Relaxed structures from a DFT study of the coincidence interface of Cu(111) with N-terminated WC-type TaN(0001)

They can include metastable forms and reference structures, such as a clean host or a free molecule. Learned potentials proposed many of the starting structures, and made any amorphous part.

A slab (Cu84N36Ta27), relaxed in r2SCAN with the first 30 atoms held:
147
Lattice="7.5849 4.3791 0 -7.5849 4.3791 0 0 0 35.3815" pbc="T T F"
Ta 0.838 1.462 13.583
Ta -1.683 2.925 13.583
Ta 3.374 2.925 13.583
Ta -4.218 4.39 13.583
Ta 0.839 4.39 13.583
Ta 5.895 4.39 13.583
Ta -1.69 5.841 13.583
Ta 3.366 5.841 13.583
Ta 0.846 7.304 13.583
N -3.373 2.925 14.73
N 1.684 2.925 14.73
N -0.845 7.305 14.73
N -0.845 1.466 14.847
N -5.901 4.385 14.839
N -0.845 4.385 14.839
N 4.212 4.385 14.839
N -3.373 5.845 14.847
N 1.684 5.845 14.847
Cu 0.448 0.782 16.401
Cu -0.899 2.927 16.401
Cu 4.157 2.927 16.401
Cu -4.612 5.067 16.401
Cu 0.445 5.067 16.401
Cu 5.502 5.067 16.401
Cu -2.08 5.161 16.401
Cu 2.977 5.161 16.401
Cu 1.629 7.306 16.401
Cu -3.373 2.925 16.606
Cu 1.684 2.925 16.606
Cu -0.845 7.305 16.606
N -0.845 1.466 6.664
N -3.373 2.925 6.665
N 1.684 2.925 6.665
N -5.901 4.385 6.664
N -0.845 4.385 6.664
N 4.212 4.385 6.664
N -3.373 5.845 6.664
N 1.684 5.845 6.664
N -0.845 7.305 6.665
Ta 0.841 1.466 7.706
Ta -1.687 2.925 7.706
Ta 3.369 2.925 7.706
Ta -4.216 4.385 7.706
Ta 0.841 4.385 7.706
Ta 5.897 4.385 7.706
Ta -1.688 5.845 7.706
Ta 3.369 5.845 7.706
Ta 0.841 7.305 7.706
N -0.845 1.466 9.269
N -3.373 2.925 9.269
N 1.684 2.925 9.269
N -5.901 4.385 9.269
N -0.845 4.385 9.269
N 4.212 4.385 9.269
N -3.373 5.845 9.269
N 1.684 5.845 9.269
N -0.845 7.305 9.269
Ta 0.841 1.466 10.676
Ta -1.688 2.925 10.676
Ta 3.369 2.925 10.676
Ta -4.216 4.385 10.676
Ta 0.841 4.385 10.676
Ta 5.898 4.385 10.676
Ta -1.687 5.845 10.676
Ta 3.369 5.845 10.676
Ta 0.841 7.305 10.676
N -0.845 1.466 12.098
N -3.373 2.925 12.092
N 1.684 2.925 12.092
N -5.901 4.385 12.097
N -0.845 4.385 12.097
N 4.212 4.385 12.097
N -3.373 5.845 12.098
N 1.684 5.845 12.098
N -0.845 7.305 12.092
Cu -2.102 2.174 18.532
Cu 0.398 2.201 18.532
Cu 2.954 2.174 18.532
Cu -5.901 4.385 18.464
Cu -3.358 4.401 18.532
Cu -0.845 4.385 18.464
Cu 1.699 4.401 18.532
Cu 4.212 4.385 18.464
Cu 6.755 4.401 18.532
Cu -2.13 6.58 18.532
Cu 0.426 6.554 18.532
Cu 2.926 6.58 18.532
Cu -0.845 1.466 20.599
Cu 1.681 1.459 20.575
Cu -4.642 3.661 20.575
Cu -2.101 3.657 20.575
Cu 0.415 3.661 20.575
Cu 2.955 3.657 20.575
Cu 5.471 3.661 20.575
Cu -3.373 5.845 20.599
Cu -0.847 5.838 20.575
Cu 1.684 5.845 20.599
Cu 4.209 5.838 20.575
Cu 0.427 8.036 20.575
Cu 0.421 0.735 22.649
Cu -3.373 2.925 22.637
Cu -0.845 2.927 22.649
Cu 1.684 2.925 22.637
Cu 4.212 2.927 22.649
Cu -4.639 5.114 22.649
Cu -2.108 5.114 22.649
Cu 0.418 5.114 22.649
Cu 2.949 5.114 22.649
Cu 5.474 5.114 22.649
Cu -0.845 7.305 22.637
Cu 1.684 7.306 22.649
Cu -2.11 2.196 24.708
Cu 0.42 2.196 24.708
Cu 2.947 2.196 24.708
Cu -5.901 4.385 24.711
Cu -3.373 4.384 24.708
Cu -0.845 4.385 24.711
Cu 1.684 4.384 24.708
Cu 4.212 4.385 24.711
Cu 6.74 4.384 24.708
Cu -2.108 6.575 24.708
Cu 0.419 6.575 24.708
Cu 2.948 6.575 24.708
Cu -0.845 1.466 26.767
Cu 1.684 1.466 26.768
Cu -4.637 3.655 26.768
Cu -2.109 3.655 26.768
Cu 0.419 3.655 26.768
Cu 2.948 3.655 26.768
Cu 5.476 3.655 26.768
Cu -3.373 5.845 26.767
Cu -0.845 5.845 26.768
Cu 1.684 5.845 26.767
Cu 4.212 5.845 26.768
Cu 0.419 8.035 26.768
Cu 0.42 0.736 28.81
Cu -3.373 2.925 28.809
Cu -0.845 2.926 28.81
Cu 1.684 2.925 28.809
Cu 4.212 2.926 28.81
Cu -4.638 5.115 28.81
Cu -2.108 5.115 28.81
Cu 0.419 5.115 28.81
Cu 2.948 5.115 28.81
Cu 5.476 5.115 28.81
Cu -0.845 7.305 28.809
Cu 1.683 7.305 28.81
